Relaxed crystal structures

Hg3ZnS4 (P-43m), relaxed in r2SCAN+rVV10:
{"group": "P-43m", "cell": {"a": 5.757}, "sites": [["Hg", "3c", 0, 0.5, 0.5], ["Zn", "1a", 0, 0, 0], ["S", "4e", 0.2343, 0.2343, 0.2343]]}

MgZn4S5 (P3m1), relaxed in r2SCAN+rVV10:
{"group": "P3m1", "cell": {"a": 3.829, "c": 31.454}, "sites": [["Mg", "1a", 0, 0, 0], ["Mg", "1a", 0, 0, 0.205], ["Zn", "1a", 0, 0, 0.4058], ["Zn", "1a", 0, 0, 0.6025], ["Zn", "1a", 0, 0, 0.7992], ["Zn", "1b", "1/3", "2/3", 0.1023], ["Zn", "1b", "1/3", "2/3", 0.3074], ["Zn", "1b", "1/3", "2/3", 0.5041], ["Zn", "1b", "1/3", "2/3", 0.7008], ["Zn", "1b", "1/3", "2/3", 0.8974], ["S", "1a", 0, 0, 0.1271], ["S", "1a", 0, 0, 0.3317], ["S", "1a", 0, 0, 0.5284], ["S", "1a", 0, 0, 0.7251], ["S", "1a", 0, 0, 0.9221], ["S", "1b", "1/3", "2/3", 0.0285], ["S", "1b", "1/3", "2/3", 0.2335], ["S", "1b", "1/3", "2/3", 0.4301], ["S", "1b", "1/3", "2/3", 0.6267], ["S", "1b", "1/3", "2/3", 0.8234]]}

CdZn2S3 (Cc), relaxed in r2SCAN+rVV10:
{"group": "Cc", "cell": {"a": 6.758, "b": 11.758, "c": 6.731, "beta": 109.05}, "sites": [["Cd", "4a", 0, 0.087, 0], ["Zn", "4a", 0.0004, 0.4171, 0.003], ["Zn", "4a", 0.0015, 0.2548, 0.5039], ["S", "4a", 0.1053, 0.4185, 0.3697], ["S", "4a", 0.1357, 0.2626, 0.8718], ["S", "4a", 0.1384, 0.0946, 0.3948]]}

Zn5SeS4 (I-4m2), relaxed in r2SCAN+rVV10:
{"group": "I-4m2", "cell": {"a": 3.836, "c": 27.094}, "sites": [["Zn", "2a", 0, 0, 0], ["Zn", "4e", 0, 0, 0.1957], ["Zn", "4e", 0, 0, 0.4022], ["Se", "2c", 0, 0.5, 0.25], ["S", "4f", 0, 0.5, 0.0489], ["S", "4f", 0, 0.5, 0.6468]]}

Zn5SeS4 (I-4), relaxed in r2SCAN+rVV10:
{"group": "I-4", "cell": {"a": 8.572, "c": 5.421}, "sites": [["Se", "2a", 0, 0, 0], ["S", "8g", 0.1976, 0.4005, 0.0002], ["Zn", "8g", 0.1036, 0.2057, 0.2606], ["Zn", "2d", 0, 0.5, 0.75]]}

MgZn4S5 (I-4), relaxed in r2SCAN+rVV10:
{"group": "I-4", "cell": {"a": 8.574, "c": 5.428}, "sites": [["Mg", "2a", 0, 0, 0], ["Zn", "8g", 0.1974, 0.4006, 0.0008], ["S", "8g", 0.1039, 0.2055, 0.2599], ["S", "2d", 0, 0.5, 0.75]]}
